Relaxed crystal structures

BiFeSb14Te24 (Cm), relaxed in r2SCAN+rVV10:
{"group": "Cm", "cell": {"a": 14.78, "b": 17.078, "c": 11.417, "beta": 115.55}, "sites": [["Bi", "2a", 0, 0, 0], ["Fe", "2a", 0.2125, 0, 0.637], ["Sb", "2a", 0.4982, 0, 0.0052], ["Sb", "2a", 0.7043, 0, 0.6192], ["Sb", "4b", 0.0004, 0.2512, 0.004], ["Sb", "4b", 0.2039, 0.2472, 0.6175], ["Sb", "4b", 0.2493, 0.3758, 0.0031], ["Sb", "4b", 0.2516, 0.1265, 0.006], ["Sb", "4b", 0.4531, 0.1245, 0.6195], ["Sb", "4b", 0.4577, 0.376, 0.6212], ["Te", "2a", 0.1108, 0, 0.8036], ["Te", "2a", 0.3086, 0, 0.4744], ["Te", "2a", 0.3874, 0, 0.173], ["Te", "2a", 0.6019, 0, 0.8131], ["Te", "2a", 0.8173, 0, 0.456], ["Te", "2a", 0.8868, 0, 0.1707], ["Te", "4b", 0.0658, 0.3744, 0.4551], ["Te", "4b", 0.0807, 0.1134, 0.4744], ["Te", "4b", 0.1029, 0.2503, 0.8125], ["Te", "4b", 0.137, 0.3763, 0.1691], ["Te", "4b", 0.1408, 0.1301, 0.1705], ["Te", "4b", 0.3181, 0.2513, 0.4555], ["Te", "4b", 0.3439, 0.1176, 0.802], ["Te", "4b", 0.3517, 0.3739, 0.8115], ["Te", "4b", 0.3893, 0.2508, 0.1701]]}

BiOsSb14Te24 (Cm), relaxed in r2SCAN+rVV10:
{"group": "Cm", "cell": {"a": 14.764, "b": 17.081, "c": 11.351, "beta": 115.72}, "sites": [["Bi", "2a", 0, 0, 0], ["Os", "2a", 0.2128, 0, 0.6347], ["Sb", "2a", 0.4986, 0, 0.0018], ["Sb", "2a", 0.7045, 0, 0.6154], ["Sb", "4b", 0.006, 0.2494, 0.0095], ["Sb", "4b", 0.2053, 0.249, 0.615], ["Sb", "4b", 0.2509, 0.3753, 0.9988], ["Sb", "4b", 0.2521, 0.1262, 0.9977], ["Sb", "4b", 0.4551, 0.1253, 0.6134], ["Sb", "4b", 0.4573, 0.3755, 0.6163], ["Te", "2a", 0.1153, 0, 0.7919], ["Te", "2a", 0.3057, 0, 0.4788], ["Te", "2a", 0.3877, 0, 0.1689], ["Te", "2a", 0.6023, 0, 0.8089], ["Te", "2a", 0.8189, 0, 0.4519], ["Te", "2a", 0.8904, 0, 0.1705], ["Te", "4b", 0.0641, 0.3753, 0.4461], ["Te", "4b", 0.088, 0.1092, 0.4793], ["Te", "4b", 0.105, 0.2504, 0.8103], ["Te", "4b", 0.1392, 0.3767, 0.1684], ["Te", "4b", 0.1439, 0.1295, 0.1706], ["Te", "4b", 0.3189, 0.2516, 0.4488], ["Te", "4b", 0.3383, 0.1132, 0.7885], ["Te", "4b", 0.3537, 0.3745, 0.8105], ["Te", "4b", 0.3914, 0.2511, 0.1689]]}

BiVSb14Te24 (Cm), relaxed in r2SCAN+rVV10:
{"group": "Cm", "cell": {"a": 14.774, "b": 17.073, "c": 11.415, "beta": 115.58}, "sites": [["Bi", "2a", 0, 0, 0], ["V", "2a", 0.2128, 0, 0.6363], ["Sb", "2a", 0.4985, 0, 0.003], ["Sb", "2a", 0.7058, 0, 0.6186], ["Sb", "4b", 0.0034, 0.2499, 0.0061], ["Sb", "4b", 0.2042, 0.2475, 0.6157], ["Sb", "4b", 0.25, 0.3754, 0.0002], ["Sb", "4b", 0.2523, 0.1265, 0.0015], ["Sb", "4b", 0.4538, 0.1241, 0.6156], ["Sb", "4b", 0.4584, 0.3757, 0.6179], ["Te", "2a", 0.1107, 0, 0.8013], ["Te", "2a", 0.3103, 0, 0.4711], ["Te", "2a", 0.3886, 0, 0.1694], ["Te", "2a", 0.6027, 0, 0.8103], ["Te", "2a", 0.8186, 0, 0.454], ["Te", "2a", 0.8876, 0, 0.1694], ["Te", "4b", 0.0666, 0.3749, 0.4524], ["Te", "4b", 0.0804, 0.1148, 0.4711], ["Te", "4b", 0.104, 0.2501, 0.8108], ["Te", "4b", 0.1382, 0.3764, 0.1677], ["Te", "4b", 0.1429, 0.1296, 0.1699], ["Te", "4b", 0.3184, 0.251, 0.4528], ["Te", "4b", 0.3452, 0.1183, 0.7999], ["Te", "4b", 0.3531, 0.3741, 0.8108], ["Te", "4b", 0.3899, 0.2506, 0.1681]]}

BiRuSb14Te24 (Cm), relaxed in r2SCAN+rVV10:
{"group": "Cm", "cell": {"a": 14.746, "b": 17.063, "c": 11.356, "beta": 115.69}, "sites": [["Bi", "2a", 0, 0, 0], ["Ru", "2a", 0.2125, 0, 0.6371], ["Sb", "2a", 0.4979, 0, 0.003], ["Sb", "2a", 0.7037, 0, 0.6158], ["Sb", "4b", 0.0043, 0.2498, 0.0088], ["Sb", "4b", 0.2046, 0.2484, 0.616], ["Sb", "4b", 0.2504, 0.3754, 0.0007], ["Sb", "4b", 0.2515, 0.1262, 0.9998], ["Sb", "4b", 0.4539, 0.1249, 0.6152], ["Sb", "4b", 0.4574, 0.3756, 0.6179], ["Te", "2a", 0.1141, 0, 0.7953], ["Te", "2a", 0.305, 0, 0.4801], ["Te", "2a", 0.3872, 0, 0.1707], ["Te", "2a", 0.6018, 0, 0.8104], ["Te", "2a", 0.8183, 0, 0.4528], ["Te", "2a", 0.8897, 0, 0.1715], ["Te", "4b", 0.0636, 0.3752, 0.4477], ["Te", "4b", 0.0872, 0.1092, 0.4802], ["Te", "4b", 0.1043, 0.2504, 0.8115], ["Te", "4b", 0.1385, 0.3766, 0.1696], ["Te", "4b", 0.1429, 0.1296, 0.1713], ["Te", "4b", 0.3182, 0.2513, 0.4503], ["Te", "4b", 0.3389, 0.114, 0.7917], ["Te", "4b", 0.3529, 0.3744, 0.8114], ["Te", "4b", 0.3909, 0.2511, 0.1704]]}

BiCrSb14Te24 (Cm), relaxed in r2SCAN+rVV10:
{"group": "Cm", "cell": {"a": 14.785, "b": 17.083, "c": 11.44, "beta": 115.5}, "sites": [["Bi", "2a", 0, 0, 0], ["Cr", "2a", 0.2162, 0, 0.6419], ["Sb", "2a", 0.5012, 0, 0.0029], ["Sb", "2a", 0.7067, 0, 0.6175], ["Sb", "4b", 0.0054, 0.2495, 0.0062], ["Sb", "4b", 0.2066, 0.2474, 0.6168], ["Sb", "4b", 0.2509, 0.3752, 0.9994], ["Sb", "4b", 0.2542, 0.1264, 0.002], ["Sb", "4b", 0.4558, 0.1247, 0.6169], ["Sb", "4b", 0.46, 0.3759, 0.6192], ["Te", "2a", 0.1139, 0, 0.8011], ["Te", "2a", 0.3097, 0, 0.4751], ["Te", "2a", 0.3894, 0, 0.1691], ["Te", "2a", 0.6043, 0, 0.8109], ["Te", "2a", 0.8205, 0, 0.455], ["Te", "2a", 0.8884, 0, 0.168], ["Te", "4b", 0.0681, 0.3746, 0.4528], ["Te", "4b", 0.0853, 0.112, 0.4751], ["Te", "4b", 0.1055, 0.2502, 0.8108], ["Te", "4b", 0.1401, 0.3762, 0.167], ["Te", "4b", 0.1435, 0.1296, 0.1686], ["Te", "4b", 0.321, 0.2512, 0.4541], ["Te", "4b", 0.346, 0.1171, 0.7994], ["Te", "4b", 0.3546, 0.374, 0.8101], ["Te", "4b", 0.3916, 0.2511, 0.1674]]}

BiCuSb14Te24 (Cm), relaxed in r2SCAN+rVV10:
{"group": "Cm", "cell": {"a": 14.747, "b": 17.006, "c": 11.448, "beta": 115.46}, "sites": [["Bi", "2a", 0, 0, 0], ["Cu", "2a", 0.1627, 0, 0.5135], ["Sb", "2a", 0.4918, 0, 0.0072], ["Sb", "2a", 0.6984, 0, 0.6216], ["Sb", "4b", 0.1969, 0.2475, 0.6174], ["Sb", "4b", 0.2441, 0.1266, 0.0132], ["Sb", "4b", 0.2457, 0.3763, 0.0108], ["Sb", "4b", 0.4451, 0.1234, 0.6243], ["Sb", "4b", 0.4529, 0.3764, 0.625], ["Sb", "4b", 0.4874, 0.2442, 0.9946], ["Te", "2a", 0.1021, 0, 0.8102], ["Te", "2a", 0.3112, 0, 0.4603], ["Te", "2a", 0.3847, 0, 0.1754], ["Te", "2a", 0.5969, 0, 0.8162], ["Te", "2a", 0.8113, 0, 0.4584], ["Te", "2a", 0.8814, 0, 0.1758], ["Te", "4b", 0.0604, 0.1242, 0.4594], ["Te", "4b", 0.0605, 0.3747, 0.459], ["Te", "4b", 0.0977, 0.249, 0.8161], ["Te", "4b", 0.1301, 0.3752, 0.1713], ["Te", "4b", 0.1352, 0.1298, 0.1742], ["Te", "4b", 0.311, 0.2494, 0.4584], ["Te", "4b", 0.3438, 0.122, 0.8126], ["Te", "4b", 0.3449, 0.3741, 0.8149], ["Te", "4b", 0.3838, 0.2499, 0.1717]]}
